Relaxed structures from a DFT study of a free-standing 1.67 nm thick (001) film of NiSi (Pnma); 24 atomic layers, both faces Si-terminated and cut 0.59 Å above the next Ni layer

They can include metastable forms, forms that only their symmetry keeps from distorting, and reference structures, such as a clean host or a free molecule. Many lattices were held, and may come from another functional.

A film (12 Ni and 12 Si atoms), relaxed in PBEsol:
24
Lattice="3.3378 0 0 0 5.1166 0 0 0 30.8" pbc="T T F"
Si 0.834 4.157 7.782
Ni 2.503 2.666 8.215
Ni 2.503 0.062 8.861
Si 0.834 1.632 9.349
Si 2.503 3.489 10.363
Ni 0.834 5.074 10.908
Ni 0.834 2.505 11.597
Si 2.503 0.913 12.158
Si 0.834 4.196 13.105
Ni 2.503 2.601 13.671
Ni 2.503 0.046 14.361
Si 0.834 1.643 14.928
Si 2.503 3.474 15.872
Ni 0.834 5.071 16.439
Ni 0.834 2.516 17.129
Si 2.503 0.921 17.695
Si 0.834 4.203 18.642
Ni 2.503 2.611 19.203
Ni 2.503 0.042 19.892
Si 0.834 1.627 20.437
Si 2.503 3.485 21.451
Ni 0.834 5.055 21.939
Ni 0.834 2.45 22.585
Si 2.503 0.959 23.018

A film (12 Ni and 12 Si atoms), relaxed in r2SCAN:
24
Lattice="3.3378 0 0 0 5.1166 0 0 0 30.8" pbc="T T F"
Si 0.834 4.158 7.709
Ni 2.503 2.668 8.173
Ni 2.503 0.053 8.803
Si 0.834 1.627 9.3
Si 2.503 3.491 10.308
Ni 0.834 5.085 10.884
Ni 0.834 2.516 11.557
Si 2.503 0.916 12.146
Si 0.834 4.198 13.072
Ni 2.503 2.594 13.668
Ni 2.503 0.038 14.344
Si 0.834 1.643 14.936
Si 2.503 3.473 15.864
Ni 0.834 5.078 16.456
Ni 0.834 2.523 17.132
Si 2.503 0.919 17.728
Si 0.834 4.2 18.654
Ni 2.503 2.6 19.243
Ni 2.503 0.032 19.916
Si 0.834 1.626 20.492
Si 2.503 3.489 21.5
Ni 0.834 5.064 21.997
Ni 0.834 2.448 22.627
Si 2.503 0.959 23.091
